Relaxed structures: Fm-3m Ag(111) on C2/m NbSb2(001)

8 cells of Ag(111) on 3 of NbSb2(001), with [12-3] along [1-30]; the film is strained by +2.6% and −5.0% in the plane and +1.2% along its normal. The learned potential PET-MAD placed the film on the substrate, for up to three pairs of terminations. DFT then relaxed up to 6 Å on each side of the interface, with the rest of the substrate held and the rest of the film rigid, and the same atoms of each slab alone.

The interface (40 Ag, 12 Nb and 24 Sb atoms), relaxed in r2SCAN+rVV10:
76
Lattice="5.4868 5.131 0 -5.4868 5.131 0 0 0 38.4" pbc="T T F"
Sb -3.66 5.703 7.018
Sb -0.002 5.703 7.018
Sb 3.656 5.703 7.018
Sb -0.001 2.742 7.73
Sb -1.83 7.873 7.73
Sb 1.828 7.873 7.73
Nb -1.828 1.734 9.709
Nb 1.83 1.734 9.709
Nb 0.001 6.865 9.709
Sb -1.828 4.656 10.259
Sb 1.829 4.655 10.259
Sb 0 9.787 10.259
Sb 0 2.377 11.89
Sb -1.829 7.508 11.89
Sb 1.829 7.508 11.89
Nb -3.658 5.307 12.47
Nb 0 5.307 12.47
Nb 3.658 5.307 12.47
Sb -1.829 4.411 14.455
Sb 1.829 4.411 14.455
Sb 0 9.542 14.455
Sb -3.658 6.787 14.969
Sb 0 6.787 14.969
Sb 3.658 6.787 14.969
Nb 0.003 0.75 16.986
Nb -1.832 5.881 16.988
Nb 1.829 5.886 16.997
Sb -3.657 3.687 17.485
Sb 0 3.68 17.465
Sb 3.657 3.681 17.467
Sb -3.658 6.602 19.239
Sb -0.005 6.629 19.18
Sb 3.664 6.626 19.191
Nb -1.815 4.429 19.537
Nb 1.827 4.42 19.512
Nb -0.012 9.565 19.537
Ag 1.767 8.123 21.615
Ag 0.361 5.477 21.827
Ag -1.003 8.075 21.822
Ag -0.963 2.939 21.858
Ag 1.758 2.946 21.94
Ag 3.165 5.489 21.852
Ag -2.382 5.52 22.044
Ag -5.076 5.513 22.071
Ag 1.76 6.46 24.16
Ag -0.994 1.338 24.294
Ag -2.362 3.859 24.285
Ag 0.386 3.902 24.273
Ag 3.136 3.897 24.272
Ag -0.973 6.465 24.273
Ag 0.395 8.983 24.291
Ag -3.725 6.485 24.355
Ag -2.355 2.294 26.646
Ag 0.388 2.294 26.646
Ag -3.727 4.86 26.646
Ag -0.983 4.86 26.646
Ag 1.76 4.859 26.646
Ag 4.503 4.859 26.646
Ag -2.355 7.425 26.646
Ag 0.388 7.425 26.646
Ag 0.387 0.665 29.01
Ag -0.985 3.23 29.01
Ag 1.758 3.23 29.01
Ag -2.357 5.796 29.01
Ag 0.387 5.796 29.01
Ag 3.13 5.796 29.01
Ag -0.985 8.361 29.01
Ag 1.758 8.361 29.01
Ag -0.988 1.603 31.4
Ag -2.36 4.168 31.4
Ag 0.384 4.168 31.4
Ag 3.127 4.168 31.4
Ag -3.732 6.734 31.4
Ag -0.988 6.734 31.4
Ag 1.755 6.734 31.4
Ag 0.384 9.299 31.4

The strained slab of Fm-3m Ag(111) alone (40 Ag atoms), relaxed in r2SCAN+rVV10:
40
Lattice="5.4868 5.131 0 -5.4868 5.131 0 0 0 23.04" pbc="T T F"
Ag 0.385 0.374 6.768
Ag -0.986 2.939 6.769
Ag 1.756 2.939 6.77
Ag -2.358 5.505 6.768
Ag 0.385 5.506 6.765
Ag 3.129 5.506 6.766
Ag -0.988 8.07 6.769
Ag 1.757 8.07 6.768
Ag -0.986 1.306 9.155
Ag -2.358 3.871 9.154
Ag 0.385 3.873 9.154
Ag 3.128 3.873 9.154
Ag -3.73 6.437 9.155
Ag -0.987 6.437 9.154
Ag 1.757 6.437 9.153
Ag 0.385 9.002 9.154
Ag -2.359 2.245 11.521
Ag 0.385 2.245 11.521
Ag -3.73 4.81 11.521
Ag -0.987 4.81 11.521
Ag 1.756 4.81 11.521
Ag 4.5 4.81 11.521
Ag -2.359 7.376 11.521
Ag 0.385 7.376 11.521
Ag 0.383 0.616 13.885
Ag -0.989 3.181 13.885
Ag 1.755 3.181 13.885
Ag -2.36 5.747 13.885
Ag 0.383 5.747 13.885
Ag 3.127 5.747 13.885
Ag -0.989 8.312 13.885
Ag 1.755 8.312 13.885
Ag -0.992 1.554 16.275
Ag -2.363 4.119 16.275
Ag 0.38 4.119 16.275
Ag 3.123 4.119 16.275
Ag -3.735 6.685 16.275
Ag -0.992 6.685 16.275
Ag 1.752 6.685 16.275
Ag 0.38 9.25 16.275

The interface (40 Ag, 12 Nb and 24 Sb atoms), relaxed in r2SCAN+rVV10:
76
Lattice="5.4868 5.131 0 -5.4868 5.131 0 0 0 40.32" pbc="T T F"
Sb -0.006 2.691 7.393
Sb -1.835 7.822 7.393
Sb 1.823 7.822 7.393
Nb -1.83 1.778 9.283
Nb 1.827 1.778 9.283
Nb -0.002 6.909 9.283
Sb -1.829 4.676 9.753
Sb 1.829 4.676 9.753
Sb 0 9.807 9.753
Sb -0.001 2.406 11.454
Sb -1.83 7.537 11.454
Sb 1.828 7.537 11.454
Nb -3.659 5.311 12.004
Nb -0.001 5.311 12.004
Nb 3.657 5.311 12.004
Sb -1.829 4.411 13.985
Sb 1.829 4.411 13.985
Sb 0 9.542 13.985
Sb -3.658 6.787 14.499
Sb 0 6.787 14.499
Sb 3.658 6.787 14.499
Nb 0 0.774 16.495
Nb -1.827 5.907 16.501
Nb 1.83 5.906 16.495
Sb -3.66 3.719 17.08
Sb 0.005 3.719 17.079
Sb 3.661 3.717 17.076
Sb -3.66 6.616 18.67
Sb 0.006 6.616 18.672
Sb 3.66 6.621 18.667
Nb -1.826 4.441 19.229
Nb 1.847 4.439 19.238
Nb -0.012 9.571 19.244
Sb 0.011 3.438 21.092
Sb -3.658 3.452 21.104
Sb -1.827 8.462 21.079
Ag -1.78 4.974 22.856
Ag 0.954 4.931 23.326
Ag 2.349 2.325 23.417
Ag -4.5 4.937 23.361
Ag 3.713 4.947 23.374
Ag -0.4 7.463 23.393
Ag -0.395 2.278 23.495
Ag 2.338 7.409 23.491
Ag -3.13 5.845 25.714
Ag -0.409 5.844 25.696
Ag -0.393 0.722 25.774
Ag -1.772 3.335 25.751
Ag 0.989 3.306 25.779
Ag 2.337 5.85 25.769
Ag -1.767 8.427 25.777
Ag 0.957 8.432 25.781
Ag -1.77 1.706 28.127
Ag 0.973 1.706 28.127
Ag -3.142 4.271 28.127
Ag -0.398 4.271 28.127
Ag 2.345 4.271 28.127
Ag -1.77 6.837 28.127
Ag 0.973 6.837 28.127
Ag -0.398 9.402 28.127
Ag -0.4 2.642 30.491
Ag 2.344 2.642 30.491
Ag -4.515 5.208 30.491
Ag -1.771 5.207 30.491
Ag 0.972 5.208 30.491
Ag 3.715 5.208 30.491
Ag -0.4 7.773 30.491
Ag 2.343 7.773 30.491
Ag -0.403 1.014 32.881
Ag -1.775 3.58 32.881
Ag 0.969 3.58 32.881
Ag 3.712 3.58 32.881
Ag -3.146 6.145 32.881
Ag -0.403 6.145 32.881
Ag 2.34 6.145 32.881
Ag 0.969 8.711 32.881

The slab of C2/m NbSb2(001) alone (12 Nb and 24 Sb atoms), relaxed in r2SCAN+rVV10:
36
Lattice="5.4868 5.131 0 -5.4868 5.131 0 0 0 26.88" pbc="T T F"
Sb -0.006 2.691 6.56
Sb -1.835 7.822 6.56
Sb 1.823 7.822 6.56
Nb -1.83 1.778 8.45
Nb 1.827 1.778 8.45
Nb -0.002 6.909 8.45
Sb -1.829 4.676 8.92
Sb 1.829 4.676 8.92
Sb 0 9.807 8.92
Sb -0.001 2.406 10.621
Sb -1.83 7.537 10.621
Sb 1.828 7.537 10.621
Nb -3.659 5.311 11.171
Nb -0.001 5.311 11.171
Nb 3.657 5.311 11.171
Sb -1.829 4.411 13.152
Sb 1.829 4.411 13.152
Sb 0 9.542 13.152
Sb -3.658 6.787 13.666
Sb 0 6.787 13.666
Sb 3.658 6.787 13.666
Nb 1.831 5.92 15.642
Nb -0.009 0.736 15.695
Nb -1.822 5.867 15.691
Sb -3.656 3.7 16.246
Sb 0.023 3.693 16.167
Sb 3.633 3.693 16.169
Sb 0.012 6.608 17.853
Sb 3.64 6.605 17.853
Sb -3.657 6.655 17.856
Nb 1.823 4.365 18.335
Nb -1.732 4.406 18.36
Nb -0.093 9.533 18.358
Sb 0.057 3.158 20.147
Sb -1.885 8.342 20.161
Sb -3.65 4.854 20.305

The interface (40 Ag, 12 Nb and 24 Sb atoms), relaxed in r2SCAN+rVV10:
76
Lattice="5.4868 5.131 0 -5.4868 5.131 0 0 0 38.4" pbc="T T F"
Nb 0 2.561 7.146
Nb -1.829 7.692 7.146
Nb 1.829 7.692 7.146
Sb -3.661 5.531 7.193
Sb -0.003 5.531 7.193
Sb 3.655 5.531 7.193
Sb -1.828 3.357 9.099
Sb 1.829 3.357 9.099
Sb 0.001 8.488 9.099
Nb 0 1.111 9.548
Nb -1.829 6.242 9.548
Nb 1.829 6.242 9.548
Sb -3.658 5.347 11.573
Sb 0 5.346 11.573
Sb 3.658 5.347 11.573
Sb 0 2.592 12.087
Sb -1.829 7.723 12.087
Sb 1.829 7.723 12.087
Nb -3.658 6.827 14.072
Nb 0 6.827 14.072
Nb 3.658 6.827 14.072
Sb -1.823 4.647 14.644
Sb 1.835 4.639 14.644
Sb -0.013 9.777 14.641
Sb 1.83 7.539 16.231
Sb -0.007 2.393 16.254
Sb -1.824 7.512 16.273
Nb -3.674 5.328 16.812
Nb 0.033 5.336 16.84
Nb 3.638 5.332 16.849
Sb 1.835 4.272 18.794
Sb -1.795 4.513 18.782
Sb -0.043 9.525 18.773
Sb 3.446 6.886 19.247
Sb 0.377 6.793 19.335
Sb -3.794 6.644 19.388
Ag -0.625 2.061 21.719
Ag -4.769 4.621 21.698
Ag 0.738 4.617 21.683
Ag 3.468 4.615 21.679
Ag -2.016 4.652 21.691
Ag 2.109 7.216 21.814
Ag -0.656 7.191 21.866
Ag 2.116 2.103 21.981
Ag -3.386 3.699 24.106
Ag -0.638 3.683 24.071
Ag 3.48 6.253 24.13
Ag -0.649 8.826 24.12
Ag 0.711 1.101 24.168
Ag 2.101 3.717 24.17
Ag -1.999 6.219 24.191
Ag 0.743 6.24 24.16
Ag -2.013 2.707 26.505
Ag 0.731 2.707 26.505
Ag -3.384 5.273 26.505
Ag -0.641 5.273 26.505
Ag 2.102 5.273 26.505
Ag 4.846 5.273 26.505
Ag -2.013 7.838 26.505
Ag 0.731 7.838 26.505
Ag -0.643 1.771 28.869
Ag -2.014 4.336 28.869
Ag 0.729 4.336 28.869
Ag 3.472 4.336 28.869
Ag -3.386 6.902 28.869
Ag -0.643 6.902 28.869
Ag 2.101 6.902 28.869
Ag 0.729 9.467 28.869
Ag 0.726 0.833 31.259
Ag -3.389 3.399 31.259
Ag -0.646 3.399 31.259
Ag 2.098 3.398 31.259
Ag -2.018 5.964 31.259
Ag 0.726 5.964 31.259
Ag 3.469 5.964 31.259
Ag -0.646 8.53 31.259

The slab of C2/m NbSb2(001) alone (12 Nb and 24 Sb atoms), relaxed in r2SCAN+rVV10:
36
Lattice="5.4868 5.131 0 -5.4868 5.131 0 0 0 25.6" pbc="T T F"
Nb 0 2.561 6.618
Nb -1.829 7.692 6.618
Nb 1.829 7.692 6.618
Sb -3.661 5.531 6.665
Sb -0.003 5.531 6.665
Sb 3.655 5.531 6.665
Sb -1.828 3.357 8.571
Sb 1.829 3.357 8.571
Sb 0.001 8.488 8.571
Nb 0 1.111 9.02
Nb -1.829 6.242 9.02
Nb 1.829 6.242 9.02
Sb -3.658 5.347 11.045
Sb 0 5.346 11.045
Sb 3.658 5.347 11.045
Sb 0 2.592 11.559
Sb -1.829 7.723 11.559
Sb 1.829 7.723 11.559
Nb -3.658 6.827 13.544
Nb 0 6.827 13.544
Nb 3.658 6.827 13.544
Sb -1.829 4.643 14.102
Sb 1.829 4.643 14.102
Sb 0 9.774 14.102
Sb 0 2.388 15.726
Sb -1.829 7.519 15.726
Sb 1.829 7.519 15.726
Nb -3.658 5.333 16.286
Nb 0 5.333 16.286
Nb 3.658 5.333 16.286
Sb -1.829 4.284 18.2
Sb 1.829 4.284 18.2
Sb 0 9.415 18.2
Sb -3.658 6.408 18.971
Sb 0 6.408 18.971
Sb 3.658 6.408 18.971
